Relaxed point defects in NaSbS2 (P1)

Each is one defect in a periodic cell, named by the atoms that it adds and removes. Nearby atoms may have rearranged, and its site needn't be the most stable one. Unless it was free, the lattice is the bulk crystal's, which may come from another functional.

S in place of one Na atom (Na11S25Sb12, charge -2, atomic moments summing to 0.5 μB), loosely relaxed in r2SCAN:
48
Lattice="5.2155 -5.0661 -7.7458 -6.3515 -8.5194 0.1279 -6.3714 3.5533 -7.7661" pbc="T T T"
S -5.823 -6.944 -14.43
S -3.636 -4.26 -13.732
S -4.996 -10.161 -12.68
Sb -1.16 -2.118 -12.749
S -4.047 -2.942 -12.206
S -8.114 -8.345 -11.975
Na -5.439 -7.507 -11.526
Na -0.174 -5.879 -11.058
S -2.924 -6.41 -10.946
Na -9.157 -5.82 -10.901
S -1.005 -3.163 -10.474
S -6.236 -4.93 -10.324
Sb -3.628 -4.25 -10.118
Na -7.284 -2.341 -9.896
Na -4.665 -11.004 -9.662
S -4.71 -1.168 -9.462
S -2.104 -9.787 -9.322
Na -1.863 -0.7 -9.329
S -5.389 -8.38 -8.74
Sb -5.708 0.847 -8.611
Sb -3.084 -7.728 -8.477
S 0.254 -6.748 -8.423
S -8.779 -6.651 -8.209
Sb 2.557 -6.095 -8.067
Sb -6.655 -5.484 -7.906
Sb -0.99 -4.299 -7.352
Sb -10.209 -4.273 -7.278
S -7.711 -3.361 -7.211
S 1.278 -3.578 -7.14
Sb -4.481 -2.444 -6.864
Sb -1.848 -11.036 -6.776
S -1.956 -1.917 -6.741
Na -5.498 -9.449 -6.072
S -5.266 -0.35 -6.043
S -2.688 -8.875 -5.897
Na -0.083 -7.727 -5.723
Na -2.725 0.828 -5.681
Sb -3.818 -5.814 -5.032
S -1.24 -5.185 -5.034
S -6.439 -7.021 -4.933
S -4.51 -3.495 -4.429
Na -1.806 -2.57 -3.969
S 0.811 -1.558 -3.287
S -2.552 -0.005 -2.909
S -3.553 -6.637 -2.787
Sb -6.471 -7.828 -2.671
Na -4.53 -4.3 -1.584
S -1.721 -3.299 -1.245

S in place of one Sb atom (Na12S25Sb11, charge +1), loosely relaxed in r2SCAN:
48
Lattice="5.2155 -5.0661 -7.7458 -6.3515 -8.5194 0.1279 -6.3714 3.5533 -7.7661" pbc="T T T"
S -5.784 -6.947 -14.402
Na -2.905 -5.871 -13.945
Sb -1.261 -2.359 -12.837
S -5.052 -10.167 -12.713
S -3.875 -3.651 -12.571
S -8.343 -8.568 -12.117
Na -5.649 -7.556 -11.605
Na -0.11 -5.9 -10.901
Na -9.115 -5.798 -10.875
S -2.974 -6.575 -10.791
S -1.021 -3.13 -10.56
S -6.283 -4.909 -10.317
Sb -3.762 -4.185 -10.257
Na -7.336 -2.234 -9.896
Na -4.729 -10.916 -9.813
S -2.289 -9.488 -9.546
S -4.79 -1.151 -9.38
Na -2.026 -0.77 -9.366
S -3.187 -7.793 -8.974
S -5.185 -8.186 -8.828
Sb -5.66 0.962 -8.602
S -8.642 -6.683 -8.216
S 0.304 -6.67 -8.219
Sb 2.499 -5.688 -8.089
Sb -6.572 -5.494 -7.907
Sb -10.157 -4.271 -7.285
Sb -1.058 -4.289 -7.299
S 1.177 -3.383 -7.281
S -7.877 -3.389 -7.227
Sb -4.445 -2.399 -6.803
S -2.016 -1.84 -6.696
Sb -1.896 -11 -6.638
Na -5.375 -9.322 -6.022
S -5.327 -0.342 -5.91
S -2.587 -8.898 -5.813
Na -2.74 0.871 -5.673
Na -0.143 -7.619 -5.594
Sb -3.805 -5.704 -5.023
S -1.214 -5.076 -4.963
S -6.461 -6.984 -4.871
S -4.499 -3.439 -4.345
Na -1.799 -2.497 -3.847
S 0.842 -1.496 -3.236
S -3.601 -6.591 -2.776
S -2.523 0.085 -2.713
Sb -6.262 -7.708 -2.605
Na -4.547 -4.193 -1.525
S -1.689 -3.136 -0.993

Na in place of one S atom (Na13S23Sb12, charge +1), loosely relaxed in r2SCAN:
48
Lattice="5.2155 -5.0661 -7.7458 -6.3515 -8.5194 0.1279 -6.3714 3.5533 -7.7661" pbc="T T T"
S -5.842 -6.86 -14.334
Na -2.97 -5.809 -13.875
Sb -1.352 -2.353 -12.778
S -4.95 -10.116 -12.591
S -3.849 -3.395 -12.62
S -8.354 -8.518 -12.066
Na -5.625 -7.559 -11.537
S -2.941 -6.581 -11.021
Na -0.129 -5.881 -10.906
Na -9.137 -5.82 -10.84
S -1.02 -3.131 -10.524
S -6.259 -4.991 -10.407
Sb -3.673 -4.313 -10.378
Na -7.298 -2.331 -9.751
Na -4.783 -10.863 -9.696
S -4.743 -1.161 -9.313
Na -1.918 -0.74 -9.238
S -5.461 -8.196 -8.697
Sb -2.983 -7.783 -8.671
Sb -5.677 0.958 -8.56
S 0.236 -6.659 -8.182
S -8.678 -6.626 -8.151
Sb -6.371 -5.858 -8.071
Sb 2.438 -5.656 -7.983
Sb -1.124 -4.339 -7.263
Sb -9.98 -4.264 -7.179
S 1.137 -3.418 -7.212
S -7.749 -3.36 -7.07
Sb -4.478 -2.348 -6.885
Sb -1.886 -11.001 -6.577
S -2.052 -1.849 -6.611
Na -5.543 -9.324 -5.987
S -5.333 -0.306 -5.912
S -2.712 -8.884 -5.846
Na -2.781 0.868 -5.616
Na -0.152 -7.68 -5.546
Sb -3.786 -5.752 -4.914
S -1.251 -5.116 -4.905
S -6.55 -6.936 -4.689
Na -7.34 -4.193 -4.428
S -4.595 -3.516 -4.218
Na -1.874 -2.52 -3.777
S 0.805 -1.548 -3.241
S -3.593 -6.66 -2.661
S -2.55 0.127 -2.601
Sb -6.258 -7.792 -2.468
Na -4.389 -4.225 -1.427
S -1.683 -3.169 -0.975

Na in place of one S atom (Na13S23Sb12, charge +3), loosely relaxed in r2SCAN:
48
Lattice="5.2155 -5.0661 -7.7458 -6.3515 -8.5194 0.1279 -6.3714 3.5533 -7.7661" pbc="T T T"
S -5.767 -6.931 -14.343
Na -2.914 -5.81 -13.899
Sb -1.351 -2.388 -12.802
S -4.951 -10.132 -12.617
S -3.808 -3.515 -12.592
S -8.356 -8.504 -12.145
Na -5.587 -7.562 -11.442
Na -0.101 -5.893 -10.883
Na -9.13 -5.835 -10.914
S -2.894 -6.603 -10.633
S -1.057 -3.123 -10.526
S -6.283 -4.93 -10.407
Sb -3.658 -4.214 -10.295
Na -7.257 -2.244 -9.918
Na -4.833 -10.997 -9.665
S -4.7 -1.154 -9.33
Na -1.901 -0.716 -9.232
S -5.326 -8.382 -8.634
Sb -5.65 0.962 -8.573
S 0.246 -6.731 -8.217
S -8.701 -6.626 -8.184
Sb -3.35 -7.217 -8.108
Sb 2.434 -5.726 -7.999
Sb -6.581 -5.504 -8.024
Sb -1.101 -4.283 -7.262
Sb -10.108 -4.317 -7.2
S 1.16 -3.467 -7.16
S -7.823 -3.382 -7.197
Sb -4.478 -2.339 -6.93
Sb -1.788 -11.114 -6.652
S -2.052 -1.869 -6.632
S -2.615 -8.9 -6.069
Na -5.565 -9.397 -5.951
S -5.339 -0.331 -5.909
Na -0.107 -7.633 -5.566
Na -2.775 0.844 -5.604
S -1.319 -5.128 -4.953
Sb -3.861 -5.761 -4.929
S -6.522 -6.94 -4.721
Na -7.38 -4.216 -4.526
S -4.648 -3.548 -4.261
Na -1.866 -2.518 -3.8
S 0.822 -1.556 -3.244
S -3.563 -6.705 -2.724
S -2.52 0.101 -2.604
Sb -6.247 -7.803 -2.489
Na -4.232 -4.235 -1.458
S -1.653 -3.175 -0.976

Na in place of one S atom (Na13S23Sb12, charge -1), loosely relaxed in r2SCAN:
48
Lattice="5.2155 -5.0661 -7.7458 -6.3515 -8.5194 0.1279 -6.3714 3.5533 -7.7661" pbc="T T T"
S -5.755 -6.901 -14.369
Na -2.979 -5.762 -13.868
S -3.913 -3.349 -12.594
Sb -1.474 -2.167 -12.642
S -4.878 -10.101 -12.528
S -8.343 -8.553 -11.698
Na -5.71 -7.583 -11.53
S -3.003 -6.557 -11.069
Na -9.119 -5.959 -10.971
Na -0.185 -5.94 -10.906
S -1.072 -3.294 -10.463
S -6.322 -5.002 -10.414
Sb -3.651 -4.309 -10.368
Na -4.88 -10.844 -9.721
Na -7.29 -2.344 -9.745
S -4.729 -1.197 -9.279
Na -1.901 -0.794 -9.198
S -5.492 -8.196 -8.633
Sb -2.993 -7.733 -8.536
Sb -5.694 0.936 -8.53
S -8.716 -6.643 -8.156
S 0.171 -6.611 -8.139
Sb -6.419 -5.868 -8.088
Sb 2.497 -5.406 -7.884
Sb -1.745 -10.789 -7.478
Sb -1.095 -4.518 -7.335
S 1.199 -3.387 -7.223
Sb -9.978 -4.238 -7.102
S -7.734 -3.344 -7.069
Sb -4.437 -2.292 -6.885
S -2.053 -1.8 -6.55
S -2.707 -8.974 -6.097
Na -5.531 -9.336 -5.955
S -5.351 -0.291 -5.892
Na -0.175 -7.749 -5.552
Na -2.785 0.878 -5.611
Sb -3.797 -5.746 -4.879
S -1.262 -5.169 -4.921
S -6.528 -6.934 -4.692
Na -7.347 -4.185 -4.413
S -4.586 -3.526 -4.138
Na -1.85 -2.532 -3.769
S 0.812 -1.563 -3.227
S -3.552 -6.744 -2.674
S -2.504 0.203 -2.561
Sb -6.227 -7.777 -2.45
Na -4.319 -4.233 -1.404
S -1.656 -3.227 -0.991

Na in place of one S atom (Na13S23Sb12, charge -3), loosely relaxed in r2SCAN:
48
Lattice="5.2155 -5.0661 -7.7458 -6.3515 -8.5194 0.1279 -6.3714 3.5533 -7.7661" pbc="T T T"
S -5.72 -6.81 -14.42
Na -2.913 -5.882 -13.924
S -3.66 -3.47 -12.808
Sb -0.883 -2.11 -12.665
S -4.828 -10.065 -12.386
S -8.121 -8.404 -11.896
Na -5.553 -7.493 -11.54
Na -0.252 -5.793 -11.031
S -3.008 -6.509 -10.889
S -6.464 -4.868 -10.943
Na -9.26 -6.31 -10.644
Sb -4.062 -4.168 -10.577
S -1.01 -3.123 -10.462
Na -4.684 -10.893 -9.762
Na -7.349 -2.422 -9.747
S -4.77 -1.275 -9.441
Na -1.958 -0.784 -9.312
S -2.129 -9.744 -9.22
Sb -5.702 0.934 -8.784
S -5.419 -8.234 -8.649
Sb -3.042 -7.617 -8.598
S 0.202 -6.672 -8.379
Sb 2.574 -5.737 -8.268
S -8.927 -6.726 -8.086
Sb -6.601 -5.753 -7.758
Sb -0.938 -4.386 -7.413
Sb -10.07 -4.199 -7.446
S 1.324 -3.443 -7.296
S -7.754 -3.415 -7.101
Sb -4.492 -2.299 -6.845
S -2.062 -1.793 -6.663
Sb -1.856 -10.654 -6.546
Na -5.775 -9.368 -6.114
S -5.389 -0.157 -6.046
Na 0.306 -7.662 -5.85
Na -2.832 0.954 -5.572
S -6.526 -6.626 -5.466
Sb -4.224 -5.573 -5.518
S -1.134 -5.181 -5.145
Na -2.318 -7.622 -4.597
S -4.61 -3.429 -4.381
Na -1.894 -2.67 -3.957
S 0.741 -1.597 -3.448
S -2.659 -0.043 -2.863
Sb -6.293 -7.926 -2.336
S -3.7 -7.098 -2.172
Na -4.546 -4.373 -1.641
S -1.748 -3.257 -1.133

Na in place of one S atom (Na13S23Sb12, charge +2, atomic moments summing to 0.5 μB), loosely relaxed in r2SCAN:
48
Lattice="5.2155 -5.0661 -7.7458 -6.3515 -8.5194 0.1279 -6.3714 3.5533 -7.7661" pbc="T T T"
S -5.786 -6.914 -14.321
Na -2.934 -5.816 -13.863
Sb -1.377 -2.38 -12.787
S -4.952 -10.136 -12.588
S -3.839 -3.422 -12.61
S -8.364 -8.542 -12.072
Na -5.631 -7.558 -11.486
S -2.934 -6.533 -10.929
Na -0.098 -5.883 -10.893
Na -9.149 -5.817 -10.853
S -1.064 -3.137 -10.522
S -6.284 -4.946 -10.397
Sb -3.696 -4.221 -10.341
Na -7.293 -2.277 -9.826
Na -4.854 -10.928 -9.671
S -4.725 -1.16 -9.329
Na -1.923 -0.731 -9.248
S -5.404 -8.217 -8.661
Sb -3.025 -7.699 -8.609
Sb -5.661 0.956 -8.557
S 0.256 -6.723 -8.209
S -8.697 -6.649 -8.172
Sb -6.503 -5.679 -8.033
Sb 2.429 -5.704 -8.008
Sb -10.045 -4.281 -7.164
Sb -1.109 -4.299 -7.241
S 1.145 -3.442 -7.195
S -7.785 -3.379 -7.149
Sb -4.471 -2.33 -6.92
S -2.038 -1.874 -6.635
Sb -1.838 -11.043 -6.54
Na -5.51 -9.346 -5.974
S -2.669 -8.922 -5.852
S -5.327 -0.333 -5.904
Na -0.141 -7.662 -5.559
Na -2.775 0.85 -5.607
Sb -3.813 -5.752 -4.917
S -1.27 -5.106 -4.909
S -6.535 -6.937 -4.731
Na -7.351 -4.207 -4.485
S -4.617 -3.528 -4.25
Na -1.878 -2.51 -3.786
S 0.8 -1.527 -3.212
S -3.591 -6.677 -2.688
S -2.534 0.125 -2.605
Sb -6.252 -7.759 -2.496
Na -4.278 -4.227 -1.44
S -1.664 -3.168 -0.956

Na in place of one S atom (Na13S23Sb12, charge -2, atomic moments summing to 0.5 μB), loosely relaxed in r2SCAN:
48
Lattice="5.2155 -5.0661 -7.7458 -6.3515 -8.5194 0.1279 -6.3714 3.5533 -7.7661" pbc="T T T"
S -5.743 -6.851 -14.412
Na -2.915 -5.895 -13.922
S -3.667 -3.482 -12.802
Sb -0.99 -2.128 -12.714
S -4.887 -10.028 -12.473
S -8.186 -8.417 -11.948
Na -5.604 -7.495 -11.517
Na -0.236 -5.769 -11.021
S -3.02 -6.51 -10.89
S -6.446 -4.871 -10.894
Na -9.264 -6.349 -10.587
Sb -4.041 -4.188 -10.567
S -0.992 -3.101 -10.503
Na -4.666 -10.876 -9.808
Na -7.331 -2.404 -9.753
S -4.762 -1.193 -9.461
S -2.112 -9.726 -9.27
Na -1.934 -0.788 -9.327
S -5.423 -8.249 -8.644
Sb -3.06 -7.627 -8.605
Sb -5.739 0.858 -8.645
S 0.244 -6.694 -8.392
Sb 2.454 -5.64 -8.265
S -8.902 -6.771 -8.028
Sb -6.65 -5.773 -7.716
Sb -1.038 -4.325 -7.413
Sb -10.126 -4.212 -7.312
S 1.279 -3.44 -7.335
S -7.803 -3.442 -7.111
Sb -4.493 -2.365 -6.821
S -2.04 -1.877 -6.688
Sb -1.88 -10.723 -6.607
Na -5.744 -9.367 -6.092
S -5.369 -0.173 -6.053
Na 0.306 -7.667 -5.851
Sb -4.128 -5.569 -5.548
Na -2.817 0.98 -5.522
S -6.475 -6.642 -5.36
S -1.175 -5.186 -5.169
Na -2.308 -7.694 -4.605
S -4.565 -3.423 -4.419
Na -1.843 -2.633 -3.895
S 0.775 -1.519 -3.441
S -2.67 0.001 -2.874
Sb -6.091 -7.773 -2.483
S -3.671 -7.068 -2.252
Na -4.505 -4.342 -1.623
S -1.735 -3.321 -1.1

Na in place of one Sb atom (Na13S24Sb11, charge -2), loosely relaxed in r2SCAN:
48
Lattice="5.2155 -5.0661 -7.7458 -6.3515 -8.5194 0.1279 -6.3714 3.5533 -7.7661" pbc="T T T"
S -5.788 -6.724 -14.329
Na -2.962 -5.918 -13.923
Sb -1.173 -2.189 -12.751
S -3.768 -3.448 -12.742
S -4.917 -10.106 -12.613
S -8.246 -8.438 -11.994
Na -5.594 -7.52 -11.522
S -2.977 -6.558 -10.997
Na -9.09 -5.834 -10.88
Na -0.226 -5.825 -10.938
S -6.316 -4.907 -10.622
Sb -3.949 -4.302 -10.493
S -0.913 -3.069 -10.53
Na -7.31 -2.387 -9.767
Na -4.673 -10.83 -9.685
S -2.082 -9.7 -9.303
S -4.787 -1.116 -9.345
Na -1.926 -0.703 -9.349
S -5.403 -8.248 -8.677
Sb -3.077 -7.609 -8.554
Sb -5.487 1.065 -8.553
S 0.246 -6.651 -8.269
S -9.211 -6.705 -8.161
Sb 2.56 -5.954 -8.138
Na -6.616 -5.818 -7.998
Sb -0.998 -4.255 -7.336
Sb -9.937 -4.355 -7.246
S 1.217 -3.424 -7.174
S -7.744 -3.435 -7.148
Sb -4.441 -2.367 -6.871
Sb -1.763 -10.905 -6.768
S -2.018 -1.799 -6.68
Na -5.506 -9.369 -6.064
S -2.728 -8.872 -5.879
S -5.324 -0.333 -5.936
Na -2.785 0.89 -5.62
Na -0.106 -7.691 -5.542
Sb -3.752 -5.659 -5.006
S -1.22 -5.087 -4.982
S -6.498 -7.017 -4.891
S -4.464 -3.411 -4.331
Na -1.797 -2.527 -3.83
S 0.836 -1.519 -3.235
S -3.589 -6.602 -2.792
S -2.535 0.048 -2.723
Sb -6.314 -7.722 -2.63
Na -4.464 -4.213 -1.492
S -1.787 -3.206 -1.066

Sb in place of one S atom (Na12S23Sb13, charge -1), relaxed in r2SCAN:
48
Lattice="5.2155 -5.0661 -7.7458 -6.3515 -8.5194 0.1279 -6.3714 3.5533 -7.7661" pbc="T T T"
S -5.707 -6.81 -14.344
Na -2.914 -5.821 -13.824
Sb -1.304 -2.079 -12.757
S -3.961 -3.407 -12.698
S -5.013 -10.113 -12.648
S -8.273 -8.475 -11.79
Na -5.643 -7.546 -11.512
S -3.02 -6.46 -10.956
Na -9.115 -5.906 -10.951
Na -0.217 -5.987 -10.944
S -1.063 -3.224 -10.592
S -6.351 -4.943 -10.399
Sb -3.711 -4.151 -10.448
Na -4.865 -10.94 -9.784
Na -7.303 -2.319 -9.835
Sb -2.016 -9.72 -9.736
S -4.77 -1.157 -9.374
Na -1.952 -0.753 -9.313
S -5.543 -8.152 -8.655
Sb -5.643 0.948 -8.599
Sb -3.148 -7.489 -8.508
S 0.284 -6.705 -8.242
S -8.767 -6.616 -8.171
Sb -6.527 -5.721 -8.052
Sb 2.473 -5.703 -8.056
Sb -1.079 -4.31 -7.327
S 1.174 -3.443 -7.262
Sb -10.049 -4.168 -7.213
S -7.792 -3.343 -7.19
Sb -1.776 -10.839 -7.127
Sb -4.455 -2.42 -6.85
S -2.011 -1.883 -6.684
Na -5.467 -9.417 -6.037
S -2.695 -8.888 -5.976
S -5.281 -0.363 -5.925
Na -0.171 -7.708 -5.586
Na -2.779 0.914 -5.644
Sb -3.844 -5.771 -5.007
S -1.258 -5.141 -4.999
S -6.468 -7.083 -4.898
S -4.48 -3.477 -4.385
Na -1.801 -2.551 -3.852
S 0.818 -1.562 -3.245
S -3.596 -6.675 -2.776
S -2.553 0.012 -2.711
Sb -6.318 -7.757 -2.616
Na -4.227 -4.218 -1.463
S -1.661 -3.177 -0.982

Sb in place of one Na atom (Na11S24Sb13, charge +4), loosely relaxed in r2SCAN:
48
Lattice="5.2155 -5.0661 -7.7458 -6.3515 -8.5194 0.1279 -6.3714 3.5533 -7.7661" pbc="T T T"
S -5.457 -6.647 -14.301
Sb -2.872 -5.898 -13.855
Sb -1.081 -2.122 -12.962
S -3.769 -3.675 -12.946
S -4.956 -10.051 -12.669
S -8.345 -8.399 -12.214
Na -5.581 -7.524 -11.495
S -2.869 -6.539 -11.334
Na -0.104 -5.881 -10.871
Na -9.153 -5.787 -10.848
S -1.048 -3.041 -10.725
Sb -3.561 -4.288 -10.581
S -6.223 -4.972 -10.444
Na -4.742 -10.912 -9.889
Na -7.271 -2.306 -9.863
S -4.72 -1.198 -9.35
Na -1.97 -0.722 -9.3
S -2.211 -9.828 -9.246
S -5.435 -8.155 -8.584
Sb -5.563 0.922 -8.611
S -8.017 0.234 -8.43
Sb -2.98 -7.782 -8.27
S 0.16 -6.588 -8.177
S -8.614 -6.437 -8.127
Sb -6.277 -5.787 -8.121
Sb 2.28 -5.414 -7.991
S 1.005 -3.3 -7.366
Sb -1.221 -4.314 -7.253
Sb -9.884 -4.124 -7.241
S -7.633 -3.201 -6.92
Sb -4.496 -2.5 -6.856
Sb -1.579 -10.907 -6.782
S -2.164 -1.764 -6.622
S -2.661 -8.863 -5.969
Na -5.591 -9.399 -5.895
S -5.574 -0.443 -5.884
Na -2.676 0.961 -5.624
Na -0.152 -7.554 -5.508
Sb -3.929 -5.766 -4.895
S -1.278 -5.072 -4.936
S -6.456 -6.996 -4.733
S -4.622 -3.487 -4.35
Na -1.941 -2.521 -3.87
S 0.725 -1.609 -3.165
S -3.621 -6.646 -2.652
S -2.58 0.045 -2.659
Sb -6.305 -7.769 -2.486
Na -4.534 -4.153 -1.574

Sb in place of one Na atom (Na11S24Sb13, charge +2), loosely relaxed in r2SCAN:
48
Lattice="5.2155 -5.0661 -7.7458 -6.3515 -8.5194 0.1279 -6.3714 3.5533 -7.7661" pbc="T T T"
S -5.785 -6.854 -14.416
Na -2.872 -5.885 -13.9
Sb -1.345 -2.209 -12.769
S -5.08 -10.106 -12.681
S -3.877 -3.53 -12.638
S -8.361 -8.498 -11.793
Na -5.611 -7.558 -11.522
S -2.94 -6.605 -10.957
Na -9.147 -5.744 -10.964
Na -0.146 -5.929 -10.948
S -1.021 -3.16 -10.557
S -6.303 -4.968 -10.393
Sb -3.723 -4.308 -10.387
Na -7.305 -2.33 -9.863
Na -4.696 -10.858 -9.815
S -4.541 -1.022 -9.507
Sb -2.029 -0.658 -9.417
S -2.086 -9.675 -9.288
S -5.41 -8.231 -8.665
Sb -5.65 1.026 -8.606
Sb -3.069 -7.516 -8.523
S -8.754 -6.744 -8.304
S 0.264 -6.689 -8.236
Sb 2.439 -5.618 -8.071
Sb -6.527 -5.726 -8.039
Sb -1.071 -4.382 -7.333
S 1.189 -3.454 -7.282
Sb -10.161 -4.157 -7.221
S -7.839 -3.486 -7.233
Sb -1.876 -10.795 -7.017
Sb -4.479 -2.451 -6.679
S -2.045 -1.887 -6.689
Na -5.504 -9.377 -5.983
S -2.674 -8.831 -5.922
S -5.3 -0.325 -5.943
Na -0.121 -7.64 -5.576
Na -2.782 0.924 -5.613
Sb -3.866 -5.77 -5.028
S -1.267 -5.135 -5
S -6.483 -6.946 -4.869
S -4.52 -3.462 -4.354
Na -1.77 -2.546 -3.817
S 0.84 -1.467 -3.235
S -3.616 -6.605 -2.781
S -2.545 0.083 -2.702
Sb -6.278 -7.69 -2.609
Na -4.417 -4.19 -1.529
S -1.559 -3.285 -1.046

Sb in place of one Na atom (Na11S24Sb13, charge +3, atomic moments summing to 0.7 μB), loosely relaxed in r2SCAN:
48
Lattice="5.2155 -5.0661 -7.7458 -6.3515 -8.5194 0.1279 -6.3714 3.5533 -7.7661" pbc="T T T"
S -5.665 -6.753 -14.354
Sb -2.84 -5.874 -13.831
S -3.817 -3.619 -12.873
Sb -1.094 -2.09 -12.885
S -4.943 -10.07 -12.67
S -8.259 -8.372 -12.105
Na -5.56 -7.516 -11.513
S -2.87 -6.518 -11.14
Na -0.111 -5.871 -10.858
Na -9.134 -5.807 -10.872
S -1.028 -3.062 -10.671
Sb -3.588 -4.253 -10.526
S -6.233 -4.96 -10.428
Na -4.711 -10.88 -9.855
Na -7.274 -2.303 -9.846
S -4.727 -1.169 -9.351
S -2.165 -9.767 -9.314
Na -1.956 -0.705 -9.326
S -5.436 -8.162 -8.613
Sb -5.567 0.956 -8.621
Sb -2.986 -7.76 -8.325
S 0.193 -6.599 -8.173
S -8.634 -6.504 -8.154
Sb -6.324 -5.793 -8.113
Sb 2.329 -5.452 -7.989
Sb -1.169 -4.323 -7.265
S 1.061 -3.322 -7.324
Sb -9.934 -4.147 -7.248
S -7.669 -3.253 -7.024
Sb -4.483 -2.487 -6.859
Sb -1.737 -10.967 -6.805
S -2.141 -1.781 -6.635
S -2.705 -8.874 -5.98
Na -5.567 -9.379 -5.929
S -5.529 -0.435 -5.877
Na -2.689 0.945 -5.637
Na -0.173 -7.632 -5.53
S -1.267 -5.097 -4.951
Sb -3.913 -5.761 -4.927
S -6.461 -6.986 -4.761
S -4.592 -3.477 -4.361
Na -1.908 -2.53 -3.856
S 0.752 -1.577 -3.18
S -3.607 -6.64 -2.685
S -2.562 0.064 -2.657
Sb -6.286 -7.74 -2.509
Na -4.553 -4.164 -1.56
S -1.638 -3.266 -0.708

One interstitial Na atom (Na25S48Sb24, charge +1), relaxed in r2SCAN:
97
Lattice="11.567 3.4534 -7.8738 -0.0199 12.0727 -7.8941 1.136 13.5855 7.6179" pbc="T T T"
Sb 11.389 14.79 -13.058
S 8.872 13.574 -12.919
S 10.751 17.07 -12.449
Na 9.934 19.699 -11.281
S 9.775 10.489 -11.184
S 11.689 13.887 -10.827
S 6.429 12.099 -10.695
Sb 9.048 12.801 -10.654
Na 11.741 23.278 -10.229
Na 5.387 14.746 -10.103
S 7.95 15.922 -9.654
S 10.549 7.331 -9.569
Na 10.786 16.32 -9.634
S 7.265 8.854 -8.951
Sb 7.024 18.019 -8.856
Sb 9.681 9.426 -8.774
S 10.354 18.912 -8.581
S 4.026 10.388 -8.483
Sb 6.259 11.275 -8.36
Sb 9.028 21.299 -7.662
Sb 11.628 12.753 -7.576
S 11.275 22.167 -7.594
Sb 2.675 12.813 -7.491
S 4.932 13.68 -7.394
Sb 8.24 14.686 -7.234
Sb 10.844 6.075 -7.067
S 10.679 15.177 -6.982
S 8.083 23.73 -7.029
S 1.695 15.226 -6.905
Na 10.948 24.746 -6.495
Na 4.545 16.301 -6.404
Na 7.179 7.664 -6.286
S 7.396 16.701 -6.23
S 10.012 8.126 -6.129
Na 9.956 17.927 -5.913
Na 3.578 9.376 -5.815
Sb 6.248 19.861 -5.355
Sb 8.926 11.291 -5.254
S 8.825 20.468 -5.337
S 11.457 11.932 -5.236
S 2.536 11.976 -5.182
S 3.585 18.651 -5.192
S 6.174 10.068 -5.091
Na 5.368 12.813 -4.69
S 5.578 22.156 -4.725
S 8.151 13.543 -4.642
Na 8.283 23.063 -4.195
Na 10.854 14.518 -4.095
Na 4.531 5.977 -3.982
Na 1.847 14.564 -4.034
Na 4.707 24.79 -3.554
S 4.547 15.545 -3.487
Na 7.363 16.239 -3.475
S 7.165 6.991 -3.387
Na 0.991 7.666 -3.34
S 6.481 18.979 -3.119
S 9.11 10.38 -3.02
S 10.165 17.119 -2.968
Sb 3.797 17.867 -2.956
S 1.188 17.175 -2.908
S 3.804 8.608 -2.819
Sb 6.418 9.291 -2.835
Na 9.144 19.745 -2.436
Na 2.744 11.231 -2.232
S 5.32 12.403 -1.891
S 2.73 20.957 -1.898
Na 5.543 21.365 -1.877
Na 8.19 12.795 -1.791
Na 1.816 4.281 -1.681
S 11.007 13.863 -1.254
S 2.038 13.907 -1.193
S 4.665 5.351 -1.138
Sb 1.815 23.052 -1.125
Sb 4.431 14.476 -1.047
S 7.754 15.406 -0.78
S 1.39 6.884 -0.635
Sb 9.95 16.387 -0.607
Sb 3.591 7.867 -0.462
Sb 0.986 16.446 -0.538
Sb 6.416 17.806 0.182
S 8.665 18.677 0.209
S 2.311 10.145 0.384
Sb 3.031 19.707 0.618
Sb 5.673 11.096 0.762
S 5.474 20.234 0.778
Na 1.988 12.742 1.465
S 2.188 21.754 1.545
S 4.827 13.189 1.581
Na 7.383 14.435 1.885
Na 0.991 5.908 2.034
Sb 3.65 16.372 2.497
S 6.254 16.971 2.502
S 1.013 15.116 2.643
S 2.988 18.646 3.121
S 1.948 12.046 4.362
S 3.895 15.463 4.73
Sb 1.222 14.361 4.894
